Relaxed structures from a DFT study of these cases:
- an O dangling bond (backed by two Al) with added H near the interface of amorphous Al2O3 on monolayer MoS2
- an O dangling bond (backed by two Al) near the interface of amorphous Al2O3 on monolayer MoS2

They can include metastable forms and reference structures, such as a clean host or a free molecule. Learned potentials proposed many of the starting structures, and made any amorphous part.

A periodic cell (Al60H9Mo16O94S32, net moment 1 μB), relaxed in r2SCAN+rVV10:
211
Lattice="12.6898 0 0 0 10.9897 0 0 0 19.6064" pbc="T T T"
S 3.713 1.476 1.516
S 6.886 1.475 1.524
S 10.054 1.471 1.534
S 2.121 4.217 1.539
S 5.299 4.218 1.52
S 8.47 4.219 1.526
S 11.648 4.217 1.52
S 0.538 6.967 1.499
S 3.724 6.962 1.505
S 6.887 6.966 1.524
S 10.047 6.976 1.521
S 2.136 9.712 1.518
S 5.305 9.714 1.519
S 8.469 9.718 1.527
S 11.612 9.717 1.536
S 0.515 1.483 1.599
Mo 11.629 0.548 3.103
Mo 2.134 0.556 3.078
Mo 5.297 0.559 3.076
Mo 8.465 0.557 3.087
Mo 0.538 3.325 3.112
Mo 3.714 3.305 3.083
Mo 6.882 3.305 3.084
Mo 10.06 3.31 3.084
Mo 5.299 6.046 3.076
Mo 8.47 6.05 3.08
Mo 2.131 6.06 3.061
Mo 11.643 6.057 3.065
Mo 0.527 8.796 3.058
Mo 3.724 8.787 3.068
Mo 6.887 8.801 3.08
Mo 10.048 8.801 3.093
S 0.543 1.473 4.65
S 3.716 1.469 4.629
S 6.877 1.474 4.642
S 10.05 1.478 4.645
S 5.297 4.219 4.641
S 8.47 4.219 4.642
S 11.637 4.248 4.623
S 2.137 4.25 4.636
S 0.544 6.971 4.617
S 3.715 6.963 4.63
S 6.882 6.967 4.636
S 10.059 6.966 4.632
S 2.122 9.687 4.59
S 5.297 9.715 4.633
S 8.464 9.716 4.649
S 11.645 9.7 4.644
H 1.924 10.64 6.545
H 8.336 7.032 6.788
H 3.294 2.406 7.252
H 9.254 2.512 7.274
O 2.314 2.699 7.266
O 11.337 3.668 7.354
O 2.312 10.956 7.373
O 4.754 2.107 7.74
O 11.652 6.693 7.662
O 8.525 6.97 7.735
O 10.552 9.245 7.677
O 12.374 0.731 7.817
O 0.764 8.991 7.815
O 9.538 1.867 7.931
O 6.656 4.632 8.026
O 1.077 5.432 8.028
Al 1.405 1.378 8.133
O 3.852 4.846 8.074
Al 12.002 5.025 8.15
Al 10.238 7.637 8.211
Al 12.021 9.976 8.206
Al 11.415 2.208 8.279
Al 0.785 7.239 8.267
O 2.742 7.652 8.282
Al 5.253 3.676 8.398
Al 2.176 4.103 8.427
Al 2.55 9.458 8.444
O 4.556 9.974 8.412
Al 7.125 6.154 8.634
O 5.619 7.21 8.559
Al 5.178 0.692 8.691
Al 3.96 6.474 8.736
O 0.537 2.832 9.031
O 6.837 1.197 9.134
Al 8.546 1.562 9.389
Al 5.53 8.801 9.355
O 2.376 1.191 9.605
O 11.581 4.982 9.89
O 10.104 7.31 9.908
O 10.97 2.091 10.038
O 0.227 7.413 9.951
O 12.035 10.007 9.996
O 9.38 0.192 10.125
O 2.582 3.829 10.129
O 5.227 3.443 10.188
O 6.887 9.464 10.201
O 2.161 9.753 10.193
O 7.582 6.295 10.341
O 4.859 0.617 10.493
O 3.723 6.212 10.487
Al 1.544 2.443 10.586
O 8.031 2.704 10.664
Al 11.226 0.399 10.801
Al 11.642 3.517 10.837
Al 11.545 6.582 10.838
Al 3.112 0.242 10.93
Al 6.21 2.006 10.877
O 4.657 8.632 10.873
Al 0.606 8.906 10.891
Al 8.238 10.231 11.037
Al 3.968 4.507 11.096
O 0.232 0.973 11.342
Al 8.92 7.264 11.327
Al 3.437 7.596 11.608
Al 5.61 10.052 11.723
O 0.445 3.312 11.803
Al 6.821 5.732 11.827
O 9.176 8.96 11.766
O 7.05 0.289 11.97
O 1.772 7.954 12.022
O 2.597 1.751 12.104
Al 8.808 3.254 12.125
O 10.493 3.742 12.149
O 10.209 6.374 12.146
O 5.306 5.043 12.28
O 12.562 5.809 12.3
O 12.023 8.448 12.26
O 3.882 10.429 12.398
O 10.641 10.953 12.454
O 5.865 2.384 12.634
O 2.854 4.45 12.622
O 7.693 4.446 12.74
O 7.72 6.928 12.773
Al 0.776 1.599 12.907
Al 10.539 9.23 13.015
Al 0.968 4.498 13.102
O 8.8 1.902 13.227
Al 10.95 5.184 13.231
Al 0.528 7.321 13.223
O 6.16 9.135 13.169
O 3.988 7.186 13.307
Al 7.059 1.349 13.633
Al 3.205 2.781 13.591
Al 10.291 1.122 13.709
Al 6.078 3.931 13.711
O 1.399 0.1 13.789
Al 3.132 10.885 13.863
O 11.987 1.6 14.042
Al 3.343 5.662 14.024
O 1.467 2.908 14.108
Al 4.879 8.466 14.148
O 1.526 5.894 14.17
Al 8.114 5.885 14.164
O 12.156 4.362 14.341
O 9.293 8.942 14.346
O 9.628 4.933 14.42
H 1.026 8.371 14.402
O 4.323 3.968 14.481
O 3.736 1.363 14.635
O 11.745 6.949 14.68
Al 7.462 9.254 14.705
O 11.667 9.765 14.738
O 6.897 0.017 14.806
O 6.855 2.719 14.844
O 6.558 5.372 14.845
O 3.613 9.548 14.918
Al 0.187 10.988 15.051
O 9.778 0.479 15.215
Al 12.555 2.851 15.381
O 6.002 8.309 15.472
Al 12.685 5.612 15.728
Al 12.577 8.388 15.719
O 3.616 5.929 15.826
O 8.504 6.702 15.784
Al 10.244 6.995 15.903
Al 9.952 9.789 15.941
Al 9.879 4.332 16.109
O 0.43 1.318 16.232
O 10.763 2.812 16.231
Al 4.399 4.398 16.253
O 1.034 9.772 16.319
Al 4.053 1.489 16.395
O 8.184 9.707 16.443
O 0.657 4.096 16.494
Al 2.797 9.566 16.477
Al 7.02 0.094 16.65
Al 6.992 2.834 16.614
Al 7.081 5.606 16.628
O 11.011 5.566 16.641
O 0.894 7.02 16.568
Al 9.821 1.396 16.698
O 10.925 8.41 16.662
O 3.346 3.067 16.814
O 8.298 4.206 16.84
O 5.704 1.4 16.9
O 5.88 4.18 17.073
Al 2.565 6.651 17.095
O 2.995 0.236 17.164
O 8.131 1.505 17.151
Al 5.517 8.153 17.155
O 3.565 8.189 17.302
O 10.532 10.984 17.482
Al 1.292 0.708 17.617
Al 1.945 3.814 17.629
O 6.294 6.754 17.697
O 5.872 9.867 17.669
H 11.263 10.861 18.103
O 2.54 5.323 18.205
H 5.266 10.338 18.251
O 1.507 2.305 18.517
H 0.338 9.86 18.666
O 0.404 10.807 18.816
H 1.009 2.298 19.351

A periodic cell (Al60H9Mo16O94S32, charge +1), relaxed in r2SCAN+rVV10:
211
Lattice="12.6898 0 0 0 10.9897 0 0 0 19.6064" pbc="T T T"
S 6.706 1.648 1.503
S 9.876 1.647 1.512
S 3.54 1.651 1.509
S 1.939 4.387 1.536
S 5.117 4.39 1.506
S 8.289 4.394 1.498
S 11.472 4.393 1.499
S 0.368 7.141 1.483
S 3.545 7.131 1.498
S 6.705 7.142 1.51
S 9.869 7.15 1.496
S 1.967 9.884 1.52
S 5.128 9.886 1.512
S 8.287 9.889 1.504
S 11.436 9.892 1.515
S 0.338 1.66 1.577
Mo 11.468 6.234 3.04
Mo 0.346 8.967 3.047
Mo 1.957 0.737 3.07
Mo 5.125 0.732 3.064
Mo 8.285 0.729 3.063
Mo 11.452 0.723 3.083
Mo 0.355 3.498 3.1
Mo 3.536 3.478 3.076
Mo 6.707 3.478 3.064
Mo 9.879 3.491 3.059
Mo 1.952 6.23 3.057
Mo 5.123 6.218 3.066
Mo 8.293 6.223 3.057
Mo 3.55 8.956 3.062
Mo 6.713 8.973 3.07
Mo 9.87 8.977 3.068
S 0.36 1.649 4.641
S 3.546 1.64 4.619
S 6.706 1.648 4.626
S 9.867 1.659 4.614
S 1.954 4.414 4.639
S 5.125 4.389 4.63
S 8.294 4.396 4.623
S 11.45 4.433 4.609
S 0.361 7.144 4.607
S 3.539 7.132 4.622
S 6.71 7.137 4.624
S 9.885 7.142 4.607
S 1.939 9.866 4.578
S 5.124 9.888 4.627
S 8.292 9.891 4.633
S 11.464 9.879 4.627
H 2.035 10.616 6.552
H 8.373 7.149 6.719
H 9.266 1.593 6.957
H 3.333 2.355 7.288
O 11.445 3.506 7.311
O 2.357 2.6 7.357
O 2.39 10.875 7.42
O 10.58 9.21 7.646
O 11.667 6.615 7.653
O 8.544 7.011 7.662
O 12.461 0.636 7.81
O 4.873 2.147 7.809
O 0.774 8.918 7.846
O 9.617 1.544 7.854
O 6.66 4.678 7.924
O 1.08 5.342 8.037
O 2.761 7.584 8.043
O 3.837 4.822 8.073
Al 12.009 4.921 8.065
Al 1.459 1.266 8.203
Al 11.366 2.026 8.169
Al 0.791 7.157 8.237
Al 10.263 7.612 8.156
Al 12.044 9.902 8.197
O 7.07 0.482 8.43
Al 5.275 3.754 8.358
Al 2.577 9.344 8.416
Al 5.365 0.625 8.53
Al 2.18 4.032 8.455
Al 7.159 6.182 8.526
Al 3.958 6.48 8.623
O 5.631 7.212 8.603
O 4.554 9.942 8.596
O 0.61 2.727 9.129
Al 8.473 1.113 9.165
Al 5.598 8.781 9.463
O 2.403 0.959 9.729
O 11.585 4.835 9.809
O 10.994 1.919 9.936
O 10.165 7.286 9.867
O 0.272 7.276 9.98
O 12.083 9.927 9.997
O 2.647 3.717 10.146
O 9.408 0.033 10.205
O 5.315 3.783 10.231
O 7.698 6.234 10.211
O 2.241 9.2 10.198
O 5.13 0.995 10.318
O 7.865 2.336 10.448
O 3.47 6.334 10.366
O 6.966 9.31 10.421
Al 1.58 2.325 10.628
Al 11.752 3.322 10.68
Al 11.551 6.402 10.72
Al 11.282 0.305 10.815
Al 0.527 8.809 10.898
Al 3.559 0.589 10.999
Al 6.102 2.34 10.958
Al 3.835 4.693 11.046
O 4.757 8.528 11.021
Al 3.116 7.913 11.205
Al 8.334 10.124 11.217
Al 8.998 7.183 11.27
O 0.261 0.925 11.387
Al 6.931 5.576 11.624
O 0.484 3.257 11.807
Al 8.782 2.985 11.866
O 9.239 8.82 11.929
Al 5.828 9.729 11.94
O 10.474 3.517 11.966
O 10.245 6.189 12.03
O 2.752 1.806 12.123
O 5.265 5.384 12.134
O 7.121 0.027 12.224
O 12.566 5.708 12.24
O 1.725 7.981 12.278
O 12.01 8.4 12.294
O 7.544 4.131 12.413
O 4.156 10.562 12.351
O 10.68 10.864 12.499
O 2.866 4.521 12.647
O 5.779 2.325 12.707
H 4.919 6.195 12.664
O 7.791 6.716 12.652
Al 0.773 1.578 12.924
O 8.805 1.791 13.138
Al 0.964 4.453 13.079
Al 10.867 4.912 13.064
Al 10.605 9.159 13.12
Al 0.397 7.181 13.157
O 6.293 8.845 13.383
O 4.072 7.054 13.482
Al 3.261 2.783 13.621
Al 10.317 1.082 13.702
Al 7.101 1.18 13.681
O 1.503 0.097 13.759
Al 6.188 3.784 13.804
Al 3.254 10.875 13.822
O 12.012 1.573 14.058
O 1.502 2.907 14.1
Al 3.234 5.663 14.127
O 1.444 5.877 14.217
Al 8.124 5.916 14.156
O 12.111 4.33 14.278
O 9.538 4.834 14.273
Al 4.928 8.305 14.328
O 4.386 3.97 14.472
O 9.455 8.67 14.542
O 3.783 1.351 14.664
O 12.029 7.179 14.681
O 6.62 5.272 14.763
O 11.712 9.773 14.838
O 6.961 2.587 14.865
Al 7.476 9.147 14.908
O 3.7 9.528 14.894
O 6.885 10.895 14.92
Al 0.311 10.936 15.048
O 9.744 0.46 15.205
Al 12.559 2.837 15.381
Al 0.023 5.655 15.663
O 6.015 8.26 15.684
O 8.443 6.658 15.774
Al 10.138 7.185 15.798
O 3.534 5.846 15.909
Al 9.878 4.362 16.003
Al 12.544 8.395 16
O 1.174 9.615 16.095
Al 10.027 9.84 16.063
O 0.503 1.289 16.221
O 10.773 2.836 16.192
Al 4.387 4.348 16.271
Al 4.082 1.459 16.431
O 10.968 5.686 16.382
O 0.643 4.12 16.464
Al 2.893 9.546 16.477
O 8.259 9.663 16.528
Al 7.034 2.766 16.645
Al 7.093 5.538 16.64
O 0.916 7.015 16.648
Al 9.841 1.418 16.689
Al 7.05 0.039 16.757
O 3.328 3.036 16.821
O 8.33 4.168 16.802
O 10.921 8.406 16.793
O 5.732 1.364 16.945
O 5.903 4.119 17.01
O 3 0.214 17.178
O 8.167 1.461 17.205
Al 2.566 6.64 17.209
O 3.604 8.161 17.349
Al 5.546 8.089 17.354
O 10.602 0.033 17.458
Al 1.924 3.84 17.632
Al 1.35 0.8 17.663
O 6.3 6.63 17.76
O 5.94 9.81 17.823
H 11.368 10.855 18.046
O 2.526 5.302 18.286
O 1.493 2.363 18.549
H 5.497 10.227 18.574
O 0.33 10.752 18.572
H 0.605 10.143 19.259
H 0.983 2.354 19.384

A periodic cell (Al60H9Mo16O94S32, charge +1), relaxed in r2SCAN+rVV10:
211
Lattice="12.6898 0 0 0 10.9897 0 0 0 19.6064" pbc="T T T"
S 9.86 1.75 1.506
S 3.531 1.751 1.5
S 6.694 1.751 1.498
S 1.928 4.497 1.507
S 5.109 4.496 1.498
S 8.276 4.499 1.495
S 11.453 4.499 1.491
S 0.349 7.247 1.478
S 3.535 7.237 1.492
S 6.693 7.246 1.507
S 9.854 7.254 1.495
S 1.957 9.986 1.517
S 5.118 9.99 1.506
S 8.274 9.991 1.503
S 11.418 9.994 1.513
S 0.319 1.759 1.568
Mo 1.937 6.336 3.046
Mo 11.453 6.336 3.037
Mo 0.332 9.072 3.042
Mo 1.943 0.842 3.059
Mo 5.111 0.836 3.059
Mo 8.271 0.832 3.059
Mo 11.437 0.826 3.077
Mo 0.341 3.602 3.081
Mo 3.524 3.582 3.058
Mo 6.693 3.581 3.059
Mo 9.865 3.594 3.054
Mo 5.109 6.321 3.061
Mo 8.279 6.326 3.055
Mo 3.538 9.061 3.057
Mo 6.699 9.076 3.068
Mo 9.856 9.079 3.069
S 3.529 1.748 4.609
S 0.347 1.756 4.629
S 6.691 1.752 4.622
S 9.854 1.763 4.609
S 1.94 4.515 4.62
S 5.107 4.49 4.622
S 8.28 4.497 4.619
S 11.442 4.531 4.605
S 0.347 7.246 4.602
S 3.522 7.236 4.617
S 6.696 7.239 4.622
S 9.871 7.242 4.609
S 1.925 9.972 4.569
S 5.109 9.994 4.622
S 8.277 9.996 4.632
S 11.451 9.983 4.625
H 2 10.617 6.579
H 8.365 7.095 6.756
H 9.167 1.633 6.934
H 3.263 2.363 7.294
O 11.445 3.499 7.321
O 2.297 2.643 7.356
O 2.35 10.9 7.44
O 11.693 6.596 7.684
O 8.552 6.948 7.695
O 10.605 9.168 7.651
O 12.423 0.644 7.811
O 9.546 1.538 7.815
O 4.813 2.098 7.812
O 0.813 8.905 7.863
O 6.662 4.6 7.961
Al 11.28 2.004 8.139
Al 12.037 4.901 8.092
O 1.105 5.344 8.068
Al 1.408 1.303 8.21
O 3.856 4.803 8.151
Al 10.276 7.573 8.175
Al 12.062 9.882 8.205
Al 0.824 7.149 8.299
O 2.762 7.57 8.309
Al 5.273 3.679 8.394
O 7.008 0.489 8.464
Al 5.291 0.572 8.527
Al 2.192 4.037 8.511
Al 2.591 9.376 8.472
O 4.532 9.875 8.494
Al 7.162 6.106 8.56
O 5.651 7.156 8.595
Al 3.99 6.436 8.776
Al 8.449 1.081 9.161
O 0.588 2.77 9.21
Al 5.6 8.748 9.392
O 2.42 1.076 9.661
O 11.628 4.827 9.837
O 10.955 1.902 9.908
O 10.155 7.218 9.88
O 0.304 7.316 10.018
O 12.098 9.909 9.996
O 9.419 10.963 10.147
O 2.656 3.733 10.203
O 5.02 0.739 10.347
O 5.329 3.576 10.251
O 7.655 6.134 10.261
O 6.977 9.256 10.342
O 2.273 9.615 10.271
O 7.86 2.268 10.449
O 3.7 6.195 10.546
Al 11.846 3.262 10.637
Al 1.651 2.323 10.669
Al 11.586 6.393 10.734
Al 11.273 0.282 10.791
Al 3.325 0.151 10.867
Al 6.079 2.071 10.947
O 4.736 8.542 10.927
Al 0.635 8.866 10.909
Al 3.948 4.504 11.116
Al 8.343 10.051 11.145
Al 8.983 7.099 11.282
O 0.22 0.933 11.378
Al 3.423 7.609 11.642
Al 6.893 5.485 11.701
Al 8.833 2.933 11.824
O 0.537 3.245 11.849
Al 5.817 9.756 11.849
O 10.533 3.476 11.94
O 9.235 8.76 11.894
O 7.152 0.005 12.126
O 10.288 6.184 12.07
O 2.694 1.677 12.164
O 1.777 7.958 12.214
O 12.625 5.698 12.259
O 12.064 8.435 12.308
O 5.324 5.004 12.371
O 4.113 10.417 12.366
O 7.679 4.105 12.473
O 10.685 10.813 12.482
O 5.893 2.184 12.7
O 2.952 4.46 12.739
O 7.775 6.676 12.665
Al 0.795 1.544 12.915
O 8.858 1.726 13.085
Al 1.051 4.434 13.1
Al 10.902 4.857 13.052
Al 0.399 7.206 13.128
Al 10.588 9.112 13.069
O 4.097 7.165 13.287
O 6.327 8.87 13.296
Al 7.177 1.118 13.637
Al 10.346 1.033 13.689
Al 3.254 2.703 13.671
Al 6.268 3.649 13.747
O 1.455 0.022 13.759
Al 4.251 5.451 13.785
Al 3.205 10.827 13.775
O 12.027 1.536 14.072
Al 8.129 5.809 14.125
O 1.507 2.876 14.15
O 1.377 5.917 14.234
Al 4.95 8.383 14.237
O 12.145 4.32 14.296
O 9.579 4.783 14.281
O 4.514 3.754 14.525
O 9.468 8.63 14.51
O 3.78 1.246 14.64
H 2.251 6.076 14.632
O 6.56 5.238 14.713
O 12.011 7.161 14.689
O 7.082 2.527 14.848
Al 7.521 9.099 14.841
O 3.68 9.497 14.875
O 11.704 9.756 14.897
O 6.939 10.843 14.873
Al 0.297 10.921 15.07
O 9.75 0.435 15.196
Al 12.57 2.807 15.376
O 3.673 5.878 15.524
O 6.034 8.224 15.591
Al 12.645 5.62 15.681
O 8.427 6.596 15.729
Al 10.116 7.156 15.771
Al 9.865 4.326 16.012
Al 12.535 8.366 16.003
O 1.174 9.573 16.122
Al 10.056 9.811 16.05
O 0.528 1.27 16.241
O 10.781 2.812 16.204
Al 4.114 1.364 16.377
Al 4.264 4.35 16.392
O 10.944 5.66 16.404
O 0.623 4.108 16.497
Al 2.898 9.514 16.456
O 8.283 9.606 16.495
Al 7.021 2.721 16.618
Al 7.053 5.479 16.601
O 0.986 6.943 16.614
Al 9.844 1.39 16.679
O 3.288 2.879 16.724
Al 7.092 10.985 16.709
O 8.303 4.136 16.788
O 10.913 8.353 16.798
O 5.757 1.3 16.896
Al 2.71 6.607 16.929
O 5.861 4.069 16.977
O 3.031 0.149 17.192
O 8.174 1.425 17.205
O 3.654 8.108 17.254
Al 5.585 8.068 17.268
O 10.61 0.006 17.452
Al 1.958 3.723 17.541
Al 1.391 0.762 17.669
O 6.27 6.59 17.701
O 2.986 5.116 17.795
O 5.966 9.769 17.771
H 11.377 10.844 18.041
H 5.507 10.191 18.508
O 1.539 2.335 18.564
O 0.339 10.76 18.593
H 0.604 10.098 19.234
H 0.977 2.34 19.368

A periodic cell (Al60H9Mo16O94S32, charge +1), relaxed in r2SCAN+rVV10:
211
Lattice="12.6898 0 0 0 10.9897 0 0 0 19.6064" pbc="T T T"
S 3.65 1.603 1.515
S 6.82 1.599 1.517
S 9.987 1.597 1.526
S 2.054 4.34 1.544
S 5.231 4.34 1.517
S 8.403 4.343 1.515
S 11.583 4.343 1.512
S 0.477 7.09 1.492
S 3.659 7.08 1.504
S 6.82 7.09 1.521
S 9.98 7.1 1.512
S 2.075 9.835 1.52
S 5.242 9.838 1.516
S 8.402 9.84 1.52
S 11.542 9.841 1.531
S 0.447 1.61 1.591
Mo 2.068 0.687 3.075
Mo 5.233 0.682 3.073
Mo 8.4 0.68 3.08
Mo 11.562 0.675 3.097
Mo 0.47 3.45 3.11
Mo 3.648 3.428 3.085
Mo 6.818 3.428 3.078
Mo 9.993 3.438 3.075
Mo 2.065 6.183 3.064
Mo 5.235 6.168 3.075
Mo 8.405 6.172 3.073
Mo 11.579 6.184 3.054
Mo 0.458 8.917 3.054
Mo 3.663 8.907 3.064
Mo 6.824 8.924 3.079
Mo 9.98 8.925 3.087
S 0.473 1.597 4.649
S 3.653 1.59 4.628
S 6.814 1.597 4.638
S 9.982 1.607 4.637
S 5.235 4.339 4.641
S 8.406 4.343 4.638
S 2.068 4.369 4.645
S 11.568 4.382 4.62
S 0.474 7.096 4.618
S 3.651 7.085 4.63
S 6.82 7.089 4.635
S 9.995 7.089 4.627
S 2.054 9.812 4.579
S 5.232 9.838 4.632
S 8.4 9.841 4.647
S 11.579 9.828 4.639
H 2.038 10.59 6.525
H 8.347 6.967 6.76
H 9.121 2.101 7.128
H 3.231 2.312 7.279
O 2.256 2.614 7.298
O 11.329 3.566 7.327
O 2.32 10.882 7.408
O 10.497 9.164 7.586
O 11.671 6.631 7.684
O 8.529 6.888 7.709
O 12.339 0.661 7.76
O 4.715 2.019 7.803
O 9.488 1.702 7.924
O 0.716 8.947 7.895
O 3.864 4.76 8.036
O 1.078 5.356 8.02
Al 1.354 1.282 8.142
O 6.664 4.54 8.073
Al 12.005 4.935 8.078
O 2.717 7.613 8.148
Al 11.935 9.922 8.124
Al 11.33 2.097 8.219
Al 10.228 7.578 8.164
Al 0.787 7.176 8.254
Al 5.256 3.59 8.405
Al 2.196 4.049 8.393
Al 2.525 9.388 8.466
O 4.535 9.87 8.53
Al 7.146 6.076 8.618
Al 3.914 6.427 8.623
O 5.612 7.119 8.601
Al 5.144 0.602 8.738
O 0.44 2.71 9.109
O 6.805 1.087 9.172
Al 8.519 1.449 9.409
Al 5.55 8.696 9.427
O 2.349 1.069 9.613
O 11.597 4.885 9.829
O 10.167 7.288 9.89
O 11.907 9.971 9.921
O 10.883 1.983 9.991
O 0.292 7.363 9.996
O 2.552 3.693 10.084
O 9.34 0.106 10.205
O 5.211 3.387 10.229
O 3.43 6.123 10.297
O 7.704 6.257 10.299
O 6.902 9.369 10.306
O 2.121 9.655 10.256
O 4.849 0.545 10.56
Al 1.524 2.322 10.577
O 7.979 2.612 10.663
Al 11.71 3.371 10.706
Al 11.591 6.448 10.721
Al 0.477 8.986 10.726
Al 11.19 0.345 10.811
Al 6.176 1.94 10.902
Al 3.104 0.154 10.955
Al 3.901 4.469 10.953
O 4.741 8.445 10.98
Al 8.254 10.14 11.144
Al 9.016 7.227 11.319
O 0.214 0.881 11.361
Al 6.848 5.736 11.735
Al 3.92 7.089 11.701
O 0.456 3.241 11.802
Al 5.634 9.924 11.796
O 5.153 5.559 11.868
O 9.255 8.902 11.89
O 10.482 3.668 12.013
O 7.044 0.202 12.06
O 2.618 1.676 12.114
Al 8.775 3.203 12.083
O 10.352 6.371 12.132
O 12.662 5.749 12.203
O 2.063 7.793 12.216
O 12.268 8.559 12.31
O 3.867 10.302 12.433
H 2.376 8.668 12.498
O 10.672 10.897 12.511
O 2.939 4.42 12.596
O 5.841 2.338 12.697
O 7.525 4.354 12.659
O 7.805 6.842 12.736
Al 0.783 1.549 12.893
Al 1.023 4.437 13.05
Al 10.938 5.022 13.109
Al 0.543 7.188 13.111
Al 10.685 9.184 13.1
O 8.823 1.872 13.211
O 6.225 9.033 13.255
O 4.092 7.101 13.532
Al 3.261 2.739 13.556
Al 10.329 1.115 13.716
Al 7.109 1.238 13.659
O 1.451 0.057 13.793
Al 6.174 3.769 13.855
Al 3.194 10.882 13.901
O 12.025 1.599 14.059
O 1.516 2.897 14.09
Al 3.374 5.592 14.133
Al 8.084 5.828 14.14
O 1.577 5.843 14.164
O 12.177 4.383 14.27
O 9.576 4.839 14.274
Al 4.946 8.436 14.275
O 4.389 3.952 14.474
O 9.501 8.648 14.507
O 12.198 7.211 14.612
O 3.791 1.357 14.662
O 6.561 5.275 14.839
Al 7.525 9.167 14.818
O 11.71 9.787 14.838
O 6.957 2.594 14.904
O 6.97 10.919 14.86
O 3.698 9.56 14.978
Al 0.283 10.965 15.091
O 9.782 0.481 15.217
Al 12.607 2.865 15.363
Al 0.092 5.68 15.627
O 6.071 8.288 15.591
O 8.432 6.617 15.767
Al 10.078 7.211 15.814
O 3.616 5.844 15.917
Al 9.913 4.389 16.006
Al 12.576 8.384 15.979
Al 10.074 9.856 16.038
O 1.162 9.641 16.144
O 0.518 1.321 16.24
O 10.811 2.865 16.196
Al 4.441 4.341 16.305
O 11.006 5.74 16.316
Al 4.106 1.458 16.437
O 0.686 4.146 16.451
Al 2.882 9.556 16.542
O 8.302 9.652 16.471
O 0.978 7.019 16.631
Al 7.1 0.033 16.711
Al 9.884 1.438 16.697
Al 7.066 2.758 16.677
Al 7.107 5.531 16.654
O 3.363 3.036 16.833
O 8.365 4.166 16.808
O 10.947 8.402 16.765
O 5.762 1.338 16.928
O 5.938 4.095 17.082
O 3.009 0.236 17.207
O 8.204 1.452 17.211
Al 2.628 6.64 17.198
Al 5.583 8.104 17.272
O 10.651 0.04 17.447
O 3.643 8.168 17.356
Al 1.958 3.858 17.627
Al 1.363 0.833 17.686
O 6.309 6.651 17.731
O 5.991 9.808 17.766
H 11.394 10.859 18.061
O 2.573 5.31 18.284
H 5.546 10.225 18.514
O 1.508 2.399 18.557
O 0.357 10.795 18.619
H 0.645 10.145 19.262
H 1.024 2.395 19.405
